Relaxed crystal structures

Ba8Sr8Ti15GeO48 (I4mm), relaxed in r2SCANh:
{"group": "I4mm", "cell": {"a": 11.1, "c": 15.936}, "sites": [["Ba", "8d", 0.2481, 0, 0], ["Ba", "8d", 0.2498, 0, 0.4992], ["Sr", "8d", 0.2503, 0, 0.2479], ["Sr", "8d", 0.2498, 0, 0.748], ["Ti", "2a", 0, 0, 0.3663], ["Ti", "2a", 0, 0, 0.6237], ["Ti", "2a", 0, 0, 0.8689], ["Ti", "4b", 0, 0.5, 0.1237], ["Ti", "4b", 0, 0.5, 0.3683], ["Ti", "8c", 0.249, 0.249, 0.124], ["Ti", "8c", 0.2498, 0.2498, 0.868], ["Ge", "2a", 0, 0, 0.1265], ["O", "2a", 0, 0, 0.0087], ["O", "2a", 0, 0, 0.25], ["O", "2a", 0, 0, 0.5065], ["O", "2a", 0, 0, 0.7545], ["O", "4b", 0, 0.5, 0.0069], ["O", "4b", 0, 0.5, 0.2541], ["O", "8c", 0.1224, 0.1224, 0.133], ["O", "8c", 0.1244, 0.1244, 0.3735], ["O", "8c", 0.1254, 0.1254, 0.6326], ["O", "8c", 0.1251, 0.1251, 0.8741], ["O", "8c", 0.2499, 0.2499, 0.0069], ["O", "8c", 0.2497, 0.2497, 0.2538], ["O", "16e", 0.125, 0.3747, 0.1329], ["O", "16e", 0.1251, 0.3748, 0.3745]]}

Ba8Sr8Ti15SnO48 (I4mm), relaxed in r2SCANh:
{"group": "I4mm", "cell": {"a": 11.146, "c": 15.98}, "sites": [["Ba", "8d", 0.25, 0, 0], ["Ba", "8d", 0.2512, 0, 0.4991], ["Sr", "8d", 0.2489, 0, 0.2488], ["Sr", "8d", 0.2533, 0, 0.7501], ["Ti", "2a", 0, 0, 0.1257], ["Ti", "2a", 0, 0, 0.3708], ["Ti", "2a", 0, 0, 0.8714], ["Ti", "4b", 0, 0.5, 0.1244], ["Ti", "4b", 0, 0.5, 0.3687], ["Ti", "8c", 0.249, 0.249, 0.1242], ["Ti", "8c", 0.2497, 0.2497, 0.3683], ["Sn", "2a", 0, 0, 0.6274], ["O", "2a", 0, 0, 0.0069], ["O", "2a", 0, 0, 0.2545], ["O", "2a", 0, 0, 0.4997], ["O", "2a", 0, 0, 0.756], ["O", "4b", 0, 0.5, 0.0075], ["O", "4b", 0, 0.5, 0.255], ["O", "8c", 0.1246, 0.1246, 0.1334], ["O", "8c", 0.1249, 0.1249, 0.8753], ["O", "8c", 0.1256, 0.1256, 0.3743], ["O", "8c", 0.1287, 0.1287, 0.634], ["O", "8c", 0.2494, 0.2494, 0.0075], ["O", "8c", 0.2495, 0.2495, 0.255], ["O", "16e", 0.1242, 0.3746, 0.1335], ["O", "16e", 0.1247, 0.375, 0.875]]}

Ba8Sr7MgTi16O48 (I4/mmm), relaxed in r2SCANh:
{"group": "I4/mmm", "cell": {"a": 11.136, "c": 15.698}, "sites": [["Ba", "4d", 0, 0.5, 0.25], ["Ba", "4e", 0, 0, 0.2518], ["Ba", "8f", 0.25, 0.25, 0.25], ["Sr", "2a", 0, 0, 0], ["Sr", "4c", 0, 0.5, 0], ["Sr", "8h", 0.2497, 0.2497, 0], ["Mg", "2b", 0, 0, 0.5], ["Ti", "16n", 0, 0.2493, 0.3792], ["Ti", "16n", 0, 0.2497, 0.1227], ["O", "8i", 0.2503, 0, 0], ["O", "8j", 0.2384, 0.5, 0], ["O", "16m", 0.1223, 0.1223, 0.3869], ["O", "16m", 0.1246, 0.1246, 0.1211], ["O", "16n", 0, 0.2469, 0.2521], ["O", "32o", 0.1252, 0.3736, 0.1225]]}

Ba8Sr7CaTi16O48 (I4/mmm), relaxed in r2SCANh:
{"group": "I4/mmm", "cell": {"a": 11.135, "c": 15.738}, "sites": [["Ba", "4d", 0, 0.5, 0.25], ["Ba", "4e", 0, 0, 0.2502], ["Ba", "8f", 0.25, 0.25, 0.25], ["Sr", "2a", 0, 0, 0], ["Sr", "4c", 0, 0.5, 0], ["Sr", "8h", 0.2501, 0.2501, 0], ["Ca", "2b", 0, 0, 0.5], ["Ti", "16n", 0, 0.2493, 0.378], ["Ti", "16n", 0, 0.25, 0.1225], ["O", "8i", 0.25, 0, 0], ["O", "8j", 0.2502, 0.5, 0], ["O", "16m", 0.124, 0.124, 0.3806], ["O", "16m", 0.125, 0.125, 0.1209], ["O", "16n", 0, 0.2495, 0.2503], ["O", "32o", 0.1252, 0.3747, 0.3792]]}

Ba8Sr8ZrTi15O48 (I4mm), relaxed in r2SCANh:
{"group": "I4mm", "cell": {"a": 11.158, "c": 16.017}, "sites": [["Ba", "8d", 0.25, 0, 0], ["Ba", "8d", 0.2524, 0, 0.4985], ["Sr", "8d", 0.2487, 0, 0.2487], ["Sr", "8d", 0.254, 0, 0.7504], ["Zr", "2a", 0, 0, 0.6267], ["Ti", "2a", 0, 0, 0.1259], ["Ti", "2a", 0, 0, 0.3706], ["Ti", "2a", 0, 0, 0.8723], ["Ti", "4b", 0, 0.5, 0.1243], ["Ti", "4b", 0, 0.5, 0.3684], ["Ti", "8c", 0.2483, 0.2483, 0.1239], ["Ti", "8c", 0.2498, 0.2498, 0.3681], ["O", "2a", 0, 0, 0.0073], ["O", "2a", 0, 0, 0.2545], ["O", "2a", 0, 0, 0.4986], ["O", "2a", 0, 0, 0.7579], ["O", "4b", 0, 0.5, 0.0077], ["O", "4b", 0, 0.5, 0.2551], ["O", "8c", 0.1242, 0.1242, 0.1337], ["O", "8c", 0.1251, 0.1251, 0.8757], ["O", "8c", 0.1256, 0.1256, 0.3746], ["O", "8c", 0.1303, 0.1303, 0.6345], ["O", "8c", 0.2494, 0.2494, 0.0078], ["O", "8c", 0.2491, 0.2491, 0.2553], ["O", "16e", 0.124, 0.3746, 0.1335], ["O", "16e", 0.1246, 0.3751, 0.8751]]}

Ba8Sr8Ti15SiO48 (I4mm), relaxed in r2SCANh:
{"group": "I4mm", "cell": {"a": 11.072, "c": 15.936}, "sites": [["Ba", "8d", 0.2462, 0, 0], ["Ba", "8d", 0.2496, 0, 0.4986], ["Sr", "8d", 0.2493, 0, 0.2467], ["Sr", "8d", 0.2506, 0, 0.7468], ["Ti", "2a", 0, 0, 0.3628], ["Ti", "2a", 0, 0, 0.6221], ["Ti", "2a", 0, 0, 0.8661], ["Ti", "4b", 0, 0.5, 0.1228], ["Ti", "4b", 0, 0.5, 0.3677], ["Ti", "8c", 0.2474, 0.2474, 0.1236], ["Ti", "8c", 0.2497, 0.2497, 0.8673], ["Si", "2a", 0, 0, 0.1266], ["O", "2a", 0, 0, 0.017], ["O", "2a", 0, 0, 0.2461], ["O", "2a", 0, 0, 0.5057], ["O", "2a", 0, 0, 0.7533], ["O", "4b", 0, 0.5, 0.0063], ["O", "4b", 0, 0.5, 0.2535], ["O", "8c", 0.1186, 0.1186, 0.1331], ["O", "8c", 0.1242, 0.1242, 0.372], ["O", "8c", 0.1247, 0.1247, 0.8738], ["O", "8c", 0.1259, 0.1259, 0.6318], ["O", "8c", 0.2492, 0.2492, 0.0065], ["O", "8c", 0.2497, 0.2497, 0.253], ["O", "16e", 0.1246, 0.3741, 0.1323], ["O", "16e", 0.1252, 0.3747, 0.874]]}

Ba8Sr8HfTi15O48 (I4mm), relaxed in r2SCANh:
{"group": "I4mm", "cell": {"a": 11.154, "c": 16.009}, "sites": [["Ba", "8d", 0.2499, 0, 0], ["Ba", "8d", 0.2522, 0, 0.4987], ["Sr", "8d", 0.2487, 0, 0.2487], ["Sr", "8d", 0.2538, 0, 0.7504], ["Hf", "2a", 0, 0, 0.6269], ["Ti", "2a", 0, 0, 0.1259], ["Ti", "2a", 0, 0, 0.3708], ["Ti", "2a", 0, 0, 0.872], ["Ti", "4b", 0, 0.5, 0.1244], ["Ti", "4b", 0, 0.5, 0.3685], ["Ti", "8c", 0.2485, 0.2485, 0.124], ["Ti", "8c", 0.2498, 0.2498, 0.3682], ["O", "2a", 0, 0, 0.0072], ["O", "2a", 0, 0, 0.2547], ["O", "2a", 0, 0, 0.4994], ["O", "2a", 0, 0, 0.7573], ["O", "4b", 0, 0.5, 0.0077], ["O", "4b", 0, 0.5, 0.2551], ["O", "8c", 0.1243, 0.1243, 0.1337], ["O", "8c", 0.125, 0.125, 0.8756], ["O", "8c", 0.1256, 0.1256, 0.3747], ["O", "8c", 0.1297, 0.1297, 0.6343], ["O", "8c", 0.2494, 0.2494, 0.0078], ["O", "8c", 0.2493, 0.2493, 0.2553], ["O", "16e", 0.1241, 0.3746, 0.1336], ["O", "16e", 0.1246, 0.375, 0.8751]]}
